Relaxed structures from a DFT study of interstitial O near the interface of SiO2 on Si3N4

They can include metastable forms and reference structures, such as a clean host or a free molecule. Learned potentials proposed many of the starting structures, and made any amorphous part.

A periodic cell (H22N162O151Si194), relaxed in HSE06:
529
Lattice="11.3 11.3 0 -11.3 11.3 0 0.0291 0.0511 25.4063" pbc="T T T"
O 6.313 10.144 0.145
O -4.998 10.162 0.124
Si -4.431 8.642 0.222
Si 6.879 8.625 0.249
O -2.273 5.907 0.338
N 1.826 6.505 0.337
Si -8.087 9.741 0.306
Si 3.235 9.737 0.307
O -0.797 10.599 0.324
O 10.515 10.588 0.324
N -0.568 7.89 0.406
O -2.287 17.209 0.378
N 1.802 17.779 0.359
N -0.575 19.172 0.451
Si -1.644 2.265 0.685
Si -1.659 13.559 0.7
O 5.009 5.926 0.795
N -7.103 8.382 0.798
N 4.209 8.372 0.81
O 5 17.232 0.783
O -0.2 2.969 0.949
N 1.694 9.288 0.882
N 1.684 20.568 0.893
O -0.209 14.253 0.952
Si 1.169 2.042 1.059
N 3.794 11.144 1.099
N -7.522 11.157 1.086
Si 1.164 13.334 1.066
Si -5.159 16.104 1.092
Si 6.135 16.112 1.071
N -2.982 3.108 1.272
Si 3.495 3.852 1.327
Si -5.789 10.923 1.274
Si 5.526 10.912 1.293
N -2.991 14.401 1.301
Si 3.493 15.145 1.328
Si -1.273 6.64 1.374
Si -1.283 17.92 1.428
N -5.026 12.347 1.619
N 6.289 12.34 1.621
O -8.73 13.865 1.677
O 2.566 13.857 1.682
N -6.199 14.823 1.73
N 5.104 14.823 1.717
N -4.673 7.979 1.803
N 6.643 7.961 1.835
N -2.027 12.177 1.832
N 9.285 12.187 1.816
Si -0.669 11.134 1.882
Si 10.64 11.139 1.879
N -0.062 5.55 1.965
Si 1.558 6.169 1.957
N -0.084 16.814 2.014
Si 1.535 17.441 1.981
Si -3.518 12.901 2.079
Si 7.796 12.912 2.062
N 0.699 0.894 2.206
N 0.691 12.183 2.21
N 2.736 4.988 2.338
N 2.73 16.275 2.343
N -4.172 5.304 2.406
Si -6.263 8.431 2.357
Si 5.047 8.414 2.373
N -4.179 16.583 2.443
Si 1.328 9.215 2.581
Si 1.315 20.495 2.59
Si -5.773 13.463 2.726
Si 5.537 13.465 2.714
Si -3.241 3.918 2.776
N -2.137 7.158 2.845
N -6.089 10.068 2.789
N 5.222 10.05 2.805
Si -3.256 15.194 2.813
Si -3.893 6.947 2.924
H -1.006 9.057 2.917
N -0.299 9.78 2.853
Si -7.538 11.03 2.882
Si 3.773 11.011 2.893
N -2.141 18.394 2.925
N -0.304 21.086 2.857
Si -3.895 18.223 2.964
H -1.02 20.377 2.967
N 1.51 7.566 3.071
N 1.486 18.844 3.104
Si -0.283 4.658 3.407
N -4.216 13.846 3.418
N 7.1 13.868 3.392
H 3.624 18.202 3.448
H 3.65 6.869 3.455
N -8.904 10.19 3.518
Si -0.308 15.917 3.46
N 2.406 10.181 3.551
N -6.988 12.576 3.633
N 4.322 12.559 3.607
N 0.891 3.445 3.724
N -1.768 3.909 3.681
N -6.901 7.506 3.667
N 4.42 7.478 3.682
N 0.885 14.716 3.732
N -1.8 15.152 3.744
Si 0.724 1.708 3.815
Si 2.394 4.255 3.846
Si 0.708 12.987 3.819
Si 2.393 15.521 3.838
H -1.549 1.913 4.122
H -1.571 13.167 4.07
N -0.818 1.291 4.427
N -0.837 12.583 4.434
Si -1.624 6.791 4.476
N -4.478 7.428 4.539
N -0.129 6.045 4.598
N 6.834 7.346 4.594
Si -1.636 18 4.565
N 2.418 5.678 4.734
Si 1.361 6.94 4.713
N -0.127 17.284 4.655
Si 1.358 18.193 4.745
N 2.405 16.922 4.755
N -9.337 12.444 4.899
N 1.952 12.438 4.891
N 3.486 14.803 4.943
N 3.427 3.532 5.001
N -2.841 5.632 5.035
Si -6.055 7.24 5.132
Si -9.402 10.717 5.103
Si 1.897 10.722 5.14
Si 3.521 13.134 5.059
Si -7.776 13.167 5.105
H 7.587 13.84 5.078
Si 5.243 7.194 5.159
H -3.877 13.77 5.207
N -2.829 16.83 5.18
Si -2.16 4.151 5.396
Si -2.23 15.291 5.471
N 0.315 10.428 5.695
Si 10.294 11.597 5.744
N 0.332 21.701 5.667
N -2.031 7.842 5.792
Si -1.033 11.636 5.781
N 8.232 14.117 5.833
Si -3.503 6.906 5.867
Si 3.366 16.249 5.934
Si -3.511 18.132 5.944
N -2.036 19.066 5.864
Si 3.298 4.995 5.97
N 4.861 5.662 6.027
N -3.229 14.004 5.968
N 4.886 17.001 5.974
N 1.855 7.714 6.208
N 8.93 10.663 6.212
N -8.247 10.121 6.258
N 3.065 10.177 6.327
N -2.403 10.716 6.268
H -0.308 16.144 6.306
N 1.895 18.923 6.25
H -0.459 5.207 6.44
H -5.76 10.676 6.426
N -6.233 8.291 6.544
N 5.047 8.271 6.538
N 4.114 12.812 6.639
N -1.006 15.479 6.615
N -1.108 4.469 6.673
N -7.137 12.83 6.684
Si -7.94 8.499 6.82
Si 3.348 8.534 6.803
Si -2.04 9.116 6.871
Si -2.024 20.387 6.888
H 5.473 10.624 6.991
Si -7.037 11.125 6.972
Si 4.144 11.18 7.236
N -0.598 0.84 7.293
N -4.271 6.598 7.347
N -0.609 12.173 7.322
N 2.264 5.188 7.375
Si 0.285 10.635 7.399
Si 7.603 13.932 7.373
N 2.445 16.343 7.423
Si -5.522 16.576 7.443
Si 5.826 16.622 7.375
N -4.315 17.862 7.411
Si 0.33 21.929 7.376
N 6.918 12.35 7.487
N 6.133 14.917 7.486
Si 7.928 10.94 7.625
Si -3.837 13.808 7.553
Si 1.812 6.813 7.746
N -3.624 9.193 7.72
N 7.655 9.194 7.686
Si -3.341 10.925 7.748
N -5.248 14.849 7.654
Si -4.971 8.154 7.835
Si 6.305 8.15 7.836
Si 1.926 17.983 7.763
N -4.528 12.194 7.922
Si 4.854 13.777 7.901
N -0.611 9.282 7.959
N -0.557 20.565 7.952
N -9.704 11.512 8.138
Si -6.636 13.847 8.085
Si -1.03 3.865 8.236
N 1.531 11.469 8.213
Si -0.943 15.043 8.229
N 0.571 3.162 8.257
N 3.144 7.713 8.337
N 0.728 14.397 8.309
N 3.223 18.934 8.341
Si 0.488 1.495 8.395
N -2.35 2.793 8.47
Si 0.468 12.764 8.47
N -2.37 14.056 8.507
Si 1.941 4.071 8.624
N 5.958 12.606 8.55
N -7.107 10.844 8.697
Si 2.182 15.199 8.691
N 4.87 5.532 8.85
N 4.982 16.831 8.837
N 0.554 6.949 8.939
N -8.053 14.391 8.87
N 0.661 18.188 8.933
N 3.939 10.922 8.981
N 3.56 14.183 9.042
N 8.734 11.244 9.105
N -2.477 11.196 9.204
Si -5.664 11.676 9.238
Si 0.131 8.579 9.32
Si 0.268 19.847 9.262
Si 4.27 7.008 9.438
Si -8.734 10.969 9.417
Si -6.942 6.981 9.458
N -5.652 8.141 9.464
N 5.6 8.12 9.453
Si 9.341 12.799 9.54
N -1.104 4.904 9.599
Si 2.351 10.976 9.595
Si -1.987 12.806 9.611
N -0.974 16.088 9.576
H 5.374 16.246 9.563
H -6.068 16.268 9.609
Si 5.3 11.61 9.738
N -6.239 13.16 9.71
N 1.695 20.824 9.835
N -0.279 1.254 9.942
N 1.531 9.519 9.934
N -0.335 12.591 10.005
H -1.851 16.139 10.069
H -1.857 4.674 10.23
N 1.687 4.833 10.161
Si 0.231 5.751 10.218
N 1.83 16.054 10.169
Si 0.349 16.969 10.186
N 6.434 10.543 10.312
N -4.87 10.656 10.307
Si -7.775 13.595 10.405
Si 7.981 11.193 10.625
N -8.939 12.294 10.649
Si -3.294 11.194 10.696
Si 3.457 13.498 10.694
Si -5.432 9.135 10.846
N 2.143 12.346 10.778
N -0.535 8.604 10.903
Si 5.866 9.042 10.871
O 4.793 12.608 10.898
N -0.383 19.923 10.85
N 3.824 6.493 11.031
N -2.956 12.903 11.004
N 8.387 12.887 10.952
H -2.474 18.257 10.999
N 3.915 17.768 11.055
H -2.602 6.894 11.17
Si 0.599 0.846 11.341
Si 2.9 5.018 11.348
Si 0.478 12.169 11.435
Si 2.978 16.313 11.412
Si 1.167 20.491 11.431
Si 1.013 9.171 11.517
N -7.672 14.768 11.705
Si -1.305 18.771 11.726
Si -1.411 7.451 11.819
N -0.081 17.504 11.808
N -0.161 6.211 11.87
O -4.246 8.758 11.926
N 4.456 9.135 11.917
N -6.824 9.155 11.916
N 3.627 14.768 11.853
O 7.039 8.672 11.954
N -10.39 10.656 12.236
N 8.664 10.746 12.169
Si -7.528 7.625 12.324
Si 3.706 7.627 12.32
N 0.775 10.642 12.315
N -2.63 10.791 12.253
N 1.97 8.007 12.416
N 2.044 19.314 12.385
Si -2.305 12.509 12.52
Si 9.044 12.452 12.452
N -0.553 1.58 12.568
N -0.61 12.935 12.645
O 2.218 5.415 12.782
O 2.264 16.747 12.814
O -5.742 16.024 12.937
Si 1.16 17.919 12.931
Si 1.118 6.591 12.958
Si -3.882 9.947 13.017
Si 7.422 9.918 12.979
N 6.068 11.038 13.046
N -5.24 11.06 13.047
O 5.593 16.017 12.996
Si -6.709 10.227 13.314
Si 4.586 10.219 13.31
Si -6.826 14.828 13.253
N -1.695 19.402 13.274
N -1.719 8.141 13.355
Si 4.519 14.823 13.363
H -1.142 8.958 13.521
O 3.192 11.04 13.476
O -8.069 11.089 13.49
H -1.111 20.203 13.489
O 8.021 12.912 13.648
O -5.964 13.524 13.598
O -3.329 12.97 13.709
O 5.392 13.532 13.723
N 4.611 7.039 13.755
N -6.651 7.051 13.771
Si -9.634 10.73 13.76
Si 1.623 10.721 13.791
Si -5.303 5.961 13.95
O -3.865 6.757 13.924
Si -5.334 17.249 13.913
O -3.877 18.018 13.881
Si -4.852 12.447 13.975
Si 6.5 12.415 13.973
Si 0.078 1.874 14.108
O 1.133 3.087 14.186
Si 0.08 13.208 14.165
O 1.16 14.4 14.227
O 0.808 6.854 14.538
O 0.811 18.189 14.501
Si -2.899 19.201 14.48
O 3.546 3.735 14.608
Si -2.917 7.949 14.556
N 7.574 9.41 14.624
O -10.392 11.868 14.579
O 0.909 11.891 14.609
O 1.416 9.422 14.7
N -3.756 9.451 14.666
O 3.579 15.049 14.705
O 1.461 20.725 14.661
N -6.478 9.545 14.905
N 4.839 9.538 14.896
O -1.077 2.134 15.185
Si 4.486 7.916 15.239
O -1.063 13.485 15.247
Si -6.807 7.919 15.255
O -5.145 16.455 15.324
Si 2.193 3.29 15.41
O -5.111 5.172 15.361
Si 1.498 19.327 15.45
Si 1.487 8.013 15.468
O -4.96 11.834 15.486
O 6.428 11.789 15.481
Si 2.209 14.591 15.465
Si -5.047 10.195 15.641
Si 6.294 10.155 15.621
O 3.015 7.65 15.823
O 3.017 18.938 15.82
O -2.191 19.02 15.92
O -2.228 7.774 16.002
O -8.924 13.176 16.237
O 5.596 7.394 16.325
O 2.386 13.167 16.273
O 1.488 4.371 16.444
O -5.708 7.404 16.357
O 1.492 15.657 16.5
Si -5.001 5.981 16.75
Si -5.004 17.269 16.709
Si -1.08 1.973 16.785
Si -1.074 13.279 16.841
O -0.84 17.062 16.848
O -0.847 5.788 16.85
O 0.798 8.214 16.905
O 0.8 19.54 16.881
O 6.155 9.934 17.237
O -2.565 12.829 17.184
O 8.734 12.837 17.16
Si -2.031 18.082 17.223
O 0.064 0.948 17.262
Si -2.035 6.794 17.27
O -5.163 9.965 17.253
O 0.067 12.243 17.293
O -3.514 17.41 17.328
Si 0.176 4.662 17.395
O -3.516 6.12 17.384
Si -9.631 12.191 17.369
Si 1.673 12.178 17.394
Si 0.175 15.955 17.439
O -0.74 3.352 17.514
O -9.348 10.57 17.484
O 1.954 10.558 17.485
O -0.734 14.642 17.601
O -5.858 16.429 17.75
O 5.437 16.424 17.769
Si 1.208 9.239 18.106
Si 1.207 20.546 18.1
O -6.632 14.09 18.378
O 4.668 14.079 18.386
Si 7.958 13.075 18.544
Si 5.831 10.749 18.607
Si -5.48 10.77 18.629
Si -3.349 13.09 18.56
O 7.257 14.536 18.586
O -4.042 14.552 18.578
O -1.668 18.821 18.634
O -1.653 7.509 18.686
O -0.213 9.693 18.742
O -4.484 12.004 18.728
O 6.829 11.981 18.702
O -9.05 12.866 18.725
Si -5.516 15.209 18.733
Si 5.785 15.197 18.744
O -0.214 20.991 18.741
O 4.378 11.446 18.755
O -6.936 11.457 18.767
O 2.255 12.841 18.755
O 0.574 5.08 18.889
O 0.562 16.413 18.922
Si -7.487 12.938 19.131
Si 3.823 12.922 19.141
O 2.096 8.398 19.196
O 2.087 19.694 19.193
Si -1.34 20.14 19.538
Si -1.329 8.849 19.557
O -2.276 12.818 19.726
O 9.034 12.791 19.707
O -2.742 9.588 19.781
O 8.55 9.579 19.77
O -5.271 9.842 19.945
O 6.026 9.824 19.93
O 3.843 6.57 20.221
O -5.564 15.92 20.175
O 5.735 15.909 20.186
O 3.835 17.866 20.214
Si 0.734 4.968 20.488
Si 2.507 7.471 20.479
Si 0.734 16.273 20.517
Si 2.503 18.771 20.481
O 1.841 3.813 20.717
O -7.389 13.405 20.672
O 3.916 13.397 20.681
O 1.836 15.108 20.724
O 1.314 6.437 20.91
Si -3.932 9.848 20.863
Si 7.36 9.837 20.854
O 1.318 17.739 20.939
O -0.721 20.03 21.048
Si 4.843 5.612 21.085
O -0.695 8.757 21.059
Si 4.835 16.908 21.081
Si 8.959 12.279 21.239
O -0.648 4.541 21.277
Si -2.337 12.297 21.254
O -0.646 15.848 21.309
Si 3.131 3.245 21.505
O -3.632 11.325 21.511
O 7.652 11.32 21.493
Si 3.129 14.538 21.508
O 10.222 11.344 21.605
O -1.056 11.376 21.596
O 2.875 8.461 21.718
O 2.871 19.757 21.724
O 3.993 4.541 21.96
O -5.507 6.528 21.974
O 5.807 6.522 21.983
O -4.033 8.708 22.006
O 7.269 8.704 22.007
O 8.969 13.695 22.029
O 3.986 15.839 21.96
Si -0.454 9.976 22.13
O -2.337 13.708 22.054
Si -0.479 21.24 22.132
Si -1.258 3.547 22.446
O 1.125 10.28 22.358
O 1.099 21.547 22.356
Si -1.257 14.851 22.475
O -8.64 13.769 22.814
O 2.658 13.763 22.819
Si -4.491 7.401 22.866
Si 6.82 7.397 22.878
O -0.01 2.695 22.994
Si -9.125 9.207 22.965
Si 2.194 9.225 22.958
O -0.014 13.984 23.01
O -3.21 6.488 23.266
O -3.199 17.785 23.286
O -1.167 9.493 23.49
O -1.173 20.749 23.502
Si 1.409 2.954 23.679
O -1.978 4.327 23.671
Si 1.409 14.246 23.687
O -1.965 15.629 23.709
O 1.459 4.632 23.751
O 1.28 8.172 23.789
O 1.451 15.923 23.759
O 1.272 19.451 23.807
O 3.695 6.548 24.002
O 3.67 17.852 24.009
O -8.101 9.844 24.062
O 3.228 9.839 24.06
Si -2.964 5.366 24.421
N -5.19 7.794 24.379
N 6.125 7.785 24.396
Si -2.959 16.668 24.449
Si 2.551 5.517 24.577
Si 2.539 16.811 24.589
H -1.721 1.831 24.72
H -1.753 13.128 24.734
O 1.507 1.901 24.906
O 1.509 13.193 24.915
O -4.373 4.775 25.01
O -4.367 16.069 25.031
Si -6.594 7.175 25.127
Si 4.718 7.167 25.135
Si -1.339 9.287 25.075
Si -1.333 20.568 25.095
O 3.36 4.251 25.186
O 3.356 15.544 25.187
O -2.856 8.898 25.338
Si 1.09 8.017 25.379
O 8.451 8.89 25.369
Si 1.079 19.295 25.399
